Relaxed surfaces of Ga4As3P (P-43m)

Miller indices refer to the conventional cell with roughly a = 5.7 Å. A slab's termination, or an adsorbate's site, needn't be the most stable one. Unless it was free, the lattice is the bulk crystal's, which may come from another functional.

A (110) slab (9 As, 12 Ga and 3 P atoms), relaxed in r2SCAN with the first 8 atoms held:
24
Lattice="5.6122 0 0 0 7.9368 0 0 0 23.8956" pbc="T T F"
Ga 1.379 3.968 10.938
Ga 1.379 0 11.008
As 2.806 1.984 10.973
As 2.806 5.953 10.973
P 0 0 12.957
Ga 4.234 1.95 12.957
As 0 3.968 12.957
Ga 4.234 5.987 12.957
As 2.95 2.018 6.769
As 2.95 5.919 6.769
Ga 1.812 0 7.442
Ga 1.719 3.968 7.481
Ga 4.188 2.025 8.913
Ga 4.188 5.912 8.913
As 5.58 0 8.996
P 5.572 3.968 9.016
As 2.775 1.973 14.941
As 2.775 5.964 14.941
Ga 1.322 0 14.97
Ga 1.362 3.968 15.018
Ga 4.608 2.004 16.507
Ga 4.608 5.933 16.507
P 0.127 3.968 17.047
As 0.183 0 17.17

A (100) slab (18 As, 24 Ga and 6 P atoms), relaxed in r2SCAN:
48
Lattice="5.6122 0 0 0 11.2243 0 0 0 30.7765" pbc="T T F"
As 0.493 8.926 6.921
As 2.298 10.681 6.918
Ga 4.321 4.319 7.806
Ga 4.237 9.85 8.339
Ga 1.645 0.914 8.7
Ga 1.081 7.446 8.718
As 2.851 2.836 9.575
P 5.588 5.623 9.702
As 2.951 8.395 9.864
P 5.48 11.221 9.878
Ga 1.4 4.218 11.038
Ga 4.163 1.47 11.169
Ga 4.283 6.906 11.229
Ga 1.377 9.83 11.18
As 0.001 2.855 12.549
As 2.783 0.026 12.589
As 2.801 5.545 12.577
As 0.023 8.394 12.616
Ga 1.341 1.396 13.994
Ga 4.244 4.227 14.032
Ga 1.412 6.962 14.014
Ga 4.229 9.85 13.998
P 5.598 0.006 15.377
As 2.791 2.794 15.389
P 0.014 5.618 15.399
As 2.822 8.406 15.388
Ga 1.368 9.839 16.744
Ga 4.2 1.35 16.763
Ga 1.383 4.238 16.778
Ga 4.271 7.008 16.782
As 5.59 2.781 18.161
As 2.83 5.638 18.188
As 5.611 8.467 18.228
As 2.812 11.157 18.199
Ga 1.33 1.294 19.548
Ga 4.235 4.218 19.597
Ga 1.449 7.082 19.608
Ga 4.212 9.831 19.739
As 2.661 2.783 20.913
P 0.132 5.609 20.899
P 0.024 0.011 21.075
As 2.762 8.448 21.201
Ga 4.531 1.833 22.058
Ga 3.967 6.526 22.077
Ga 1.376 4.238 22.437
Ga 1.291 9.932 22.971
As 5.119 3.314 23.856
As 3.314 5.069 23.858

A (331) slab (24 As, 32 Ga and 8 P atoms), relaxed in r2SCAN with the first 24 atoms held:
64
Lattice="7.9368 0 0 3.9684 17.2979 0 0 0 24.5564" pbc="T T F"
Ga 1.95 2.3 10.833
Ga 5.987 2.3 10.833
Ga 3.968 10.909 10.788
Ga 7.937 10.893 10.855
As 3.968 3.642 11.149
P 7.937 3.642 11.149
As 5.953 12.291 11.149
As 9.921 12.291 11.149
Ga 1.95 7.762 12.12
Ga 5.987 7.762 12.12
Ga 3.968 16.372 12.075
Ga 7.937 16.356 12.143
As 1.984 0.455 12.436
As 5.953 0.455 12.436
As 3.968 9.104 12.436
P 7.937 9.104 12.436
Ga 3.968 4.52 13.43
Ga 7.937 4.536 13.363
Ga 5.987 13.225 13.408
Ga 9.886 13.225 13.408
As 1.984 5.918 13.724
As 5.953 5.918 13.724
As 3.968 14.567 13.724
P 7.937 14.567 13.724
As 7.937 4.813 7.092
P 3.969 4.761 7.184
Ga 2.024 3.531 7.491
Ga 5.913 3.531 7.491
Ga 3.968 16.931 7.456
As 7.937 10.302 8.422
As 1.796 1.346 8.506
As 6.141 1.345 8.507
P 3.968 10.197 8.518
Ga 3.968 0.443 8.681
Ga 5.943 8.971 8.767
Ga 9.93 8.972 8.766
Ga 7.937 5.402 9.497
Ga 3.968 5.46 9.458
As 7.937 15.521 9.73
As 1.973 6.812 9.848
As 5.964 6.812 9.849
P 3.968 15.63 9.751
Ga 5.845 14.297 9.924
Ga 10.029 14.298 9.925
Ga 7.937 10.043 14.657
Ga 3.968 10.2 14.721
Ga 2.029 1.348 14.782
Ga 5.908 1.348 14.782
P 3.968 2.715 14.978
As 7.937 2.715 15.003
As 6.003 11.531 15.148
As 9.87 11.531 15.148
Ga 7.937 15.93 15.621
Ga 3.968 16.004 15.66
P 3.968 8.107 15.814
Ga 1.914 6.95 16.054
Ga 6.023 6.95 16.054
As 7.937 8.401 16.463
As 5.982 16.953 16.586
As 9.892 16.954 16.587
Ga 3.968 4.15 16.843
Ga 7.937 4.22 16.918
As 2.02 5.17 17.803
As 5.917 5.17 17.803

A (311) slab (42 As, 56 Ga and 14 P atoms), relaxed in r2SCAN with the first 48 atoms held:
112
Lattice="7.9368 0 0 0 26.3234 0 0 0 24.538" pbc="T T F"
As 1.984 5.384 10.354
As 5.953 5.384 10.354
P 0 11.965 10.354
As 3.968 11.965 10.354
As 1.984 18.546 10.354
As 5.953 18.546 10.354
As 0 25.127 10.354
P 3.968 25.127 10.354
Ga 0 1.217 10.74
Ga 3.968 14.379 10.74
Ga 3.968 1.155 10.77
Ga 2.019 7.788 10.799
Ga 5.918 7.788 10.799
Ga 0 14.316 10.77
Ga 1.95 20.95 10.799
Ga 5.987 20.95 10.799
As 1.984 1.795 12.046
As 5.953 1.795 12.046
As 0 8.376 12.046
P 3.968 8.376 12.046
As 1.984 14.956 12.046
As 5.953 14.956 12.046
P 0 21.537 12.046
As 3.968 21.537 12.046
Ga 0 10.79 12.433
Ga 3.968 23.951 12.433
Ga 1.95 4.198 12.492
Ga 5.987 4.198 12.492
Ga 3.968 10.727 12.462
Ga 2.019 17.36 12.492
Ga 5.918 17.36 12.492
Ga 0 23.889 12.462
P 0 4.786 13.739
As 3.968 4.786 13.739
As 1.984 11.367 13.739
As 5.953 11.367 13.739
As 0 17.948 13.739
P 3.968 17.948 13.739
As 1.984 24.529 13.739
As 5.953 24.529 13.739
Ga 3.968 7.2 14.125
Ga 0 20.362 14.125
Ga 2.019 0.609 14.184
Ga 5.918 0.609 14.184
Ga 0 7.137 14.154
Ga 1.95 13.77 14.184
Ga 5.987 13.77 14.184
Ga 3.968 20.299 14.154
As 7.096 5.873 6.787
As 2.709 12.503 6.804
As 5.239 12.521 6.802
As 3.127 19.035 6.787
As 1.269 25.683 6.801
As 6.676 25.664 6.805
P 4.688 5.928 6.911
P 0.72 19.09 6.911
Ga 6.111 1.436 7.789
Ga 1.825 1.456 7.784
Ga 7.811 7.937 7.778
Ga 4.102 7.961 7.791
Ga 2.142 14.596 7.792
Ga 5.793 14.62 7.78
Ga 0.133 21.123 7.791
Ga 3.842 21.099 7.778
As 3.969 2.355 8.544
As 1.982 8.919 8.541
As 0 15.516 8.544
As 5.95 22.08 8.54
P 7.934 2.551 8.712
As 5.966 9.157 8.694
P 3.966 15.713 8.712
As 1.997 22.319 8.695
Ga 4.026 4.867 8.99
Ga 7.883 4.924 9.012
Ga 1.997 11.463 9.016
Ga 0.057 18.029 8.99
Ga 3.915 18.086 9.011
Ga 5.966 24.624 9.017
Ga 5.953 11.591 9.051
Ga 1.984 24.754 9.05
As 0.027 1.23 15.413
P 3.96 1.264 15.372
As 2.007 7.847 15.411
As 5.939 7.776 15.417
P 0.008 14.425 15.372
As 3.943 14.392 15.412
As 5.966 20.934 15.421
As 1.962 21.013 15.407
Ga 0.004 3.623 15.928
Ga 3.975 16.785 15.928
Ga 3.977 3.649 15.961
Ga 5.998 10.163 16.006
Ga 2.018 10.299 15.994
Ga 7.909 16.809 15.96
Ga 5.906 23.323 16.003
Ga 1.95 23.467 15.994
Ga 1.28 6.18 17.028
Ga 4.756 12.75 17.013
Ga 7.24 12.831 16.955
Ga 2.686 19.345 17.022
Ga 7.15 25.914 17.015
Ga 4.664 25.995 16.957
Ga 6.724 6.157 17.07
Ga 5.179 19.316 17.075
P 4.002 10.622 17.229
P 7.901 23.784 17.228
As 1.958 17.119 17.336
As 5.946 3.946 17.363
As 2.005 3.953 17.356
As 0.063 10.636 17.41
As 5.955 17.103 17.38
As 3.906 23.799 17.41

A (310) slab (36 As, 48 Ga and 12 P atoms), relaxed in r2SCAN:
96
Lattice="11.2243 0 0 0 17.7472 0 0 0 24.6503" pbc="T T F"
As 10.651 2.99 7.052
P 10.695 11.869 7.147
As 2.879 1.059 7.632
As 8.851 1.32 7.613
As 2.855 9.855 7.596
As 9 10.222 7.558
Ga 2.015 16.596 7.714
Ga 1.939 7.671 7.759
Ga 10.12 4.953 8.312
Ga 3.72 6.054 8.349
Ga 10.113 13.753 8.308
Ga 3.741 14.95 8.332
As 5.815 16.102 8.534
P 5.687 7.19 8.61
Ga 1.2 2.439 8.746
Ga 1.248 11.329 8.691
As 11.111 15.934 8.711
P 11.141 7.028 8.788
Ga 7.381 2.477 9.11
Ga 7.496 11.31 9.083
Ga 4.238 8.898 9.434
Ga 4.275 0.086 9.451
Ga 9.775 0.123 9.612
As 2.67 4.294 9.64
Ga 9.818 8.931 9.57
As 2.67 13.204 9.637
As 8.296 4.565 9.806
As 8.315 13.416 9.835
P 5.611 1.79 10.486
Ga 6.814 6.399 10.494
As 5.618 10.661 10.466
P 11.189 1.731 10.645
Ga 1.329 6.164 10.59
Ga 1.282 15.02 10.608
Ga 6.815 15.226 10.554
As 11.216 10.612 10.665
As 2.795 8.014 11.334
As 2.79 16.872 11.298
Ga 4.175 3.493 11.405
As 8.4 8.052 11.39
Ga 4.187 12.452 11.411
As 8.411 16.898 11.411
Ga 9.793 3.486 11.506
Ga 9.799 12.421 11.565
Ga 1.373 0.851 12.309
Ga 6.999 0.947 12.256
As 5.537 5.337 12.274
Ga 6.985 9.797 12.342
P 5.542 14.209 12.276
As 11.149 5.311 12.377
Ga 1.387 9.701 12.394
P 11.155 14.187 12.374
Ga 4.181 7.163 13.144
Ga 4.187 15.974 13.085
Ga 9.787 7.155 13.245
As 2.799 11.498 13.24
Ga 9.799 15.943 13.239
As 2.788 2.597 13.261
As 8.407 2.634 13.316
As 8.402 11.523 13.352
As 5.604 0.037 13.986
P 5.576 8.917 14.005
Ga 6.895 13.376 14.042
Ga 6.942 4.484 14.06
Ga 1.203 13.17 14.096
Ga 1.202 4.25 14.156
P -0.001 8.858 14.164
As 0.006 17.735 14.184
As 2.684 6.084 14.844
As 2.703 14.979 14.816
As 8.282 6.354 15.01
Ga 4.163 10.525 15.038
As 8.282 15.191 15.013
Ga 4.206 1.717 15.081
Ga 9.85 1.751 15.216
Ga 9.887 10.562 15.199
Ga 1.769 8.171 15.54
Ga 1.884 17.086 15.567
P 5.529 3.62 15.862
Ga 6.812 8.209 15.904
As 5.499 12.462 15.94
P 0.075 3.458 16.04
Ga 6.86 17.067 15.959
As 0.203 12.294 16.116
Ga 9.332 4.595 16.302
Ga 4.508 5.696 16.338
Ga 9.353 13.446 16.318
Ga 4.501 14.643 16.342
Ga 7.552 2.978 16.892
Ga 7.627 11.8 16.936
As 3.239 9.329 17.037
As 8.491 9.589 17.018
As 3.387 0.426 17.093
As 8.467 0.793 17.054
P 5.083 16.526 17.503
As 5.039 7.658 17.598

A (110) slab (18 As, 24 Ga and 6 P atoms), relaxed in r2SCAN:
48
Lattice="7.9368 0 0 0 11.2243 0 0 0 25.9144" pbc="T T F"
As 2.026 8.329 6.75
As 5.911 8.329 6.75
Ga 0 9.368 7.428
Ga 3.968 9.488 7.492
As 0 5.498 8.683
P 3.968 5.584 8.779
Ga 2.01 6.895 8.839
Ga 5.927 6.895 8.839
As 0 0.071 8.95
P 3.968 0.067 9.037
Ga 2.018 1.269 9.458
Ga 5.919 1.269 9.458
Ga 3.968 4.468 10.793
Ga 0 4.486 10.851
As 1.965 8.455 10.866
As 5.971 8.455 10.866
As 1.983 3.015 11.049
As 5.954 3.015 11.049
Ga 3.968 9.835 11.063
Ga 0 9.888 11.11
P 0 5.728 12.924
As 3.968 5.715 12.923
Ga 1.948 7.108 12.899
Ga 5.989 7.108 12.899
P 0 0.116 12.991
As 3.968 0.103 12.991
Ga 1.948 1.496 13.015
Ga 5.989 1.496 13.015
Ga 0 4.276 14.804
Ga 3.968 4.223 14.851
As 1.983 8.627 14.865
As 5.954 8.627 14.865
As 1.965 2.843 15.048
As 5.971 2.843 15.048
Ga 0 10.099 15.064
Ga 3.968 10.08 15.121
Ga 2.018 6.881 16.456
Ga 5.919 6.881 16.456
P 3.968 5.679 16.878
As 0 5.683 16.965
Ga 2.01 1.283 17.076
Ga 5.927 1.283 17.076
P 3.968 11.196 17.136
As 0 11.11 17.232
Ga 3.968 3.876 18.422
Ga 0 3.756 18.487
As 2.026 2.717 19.165
As 5.911 2.717 19.165
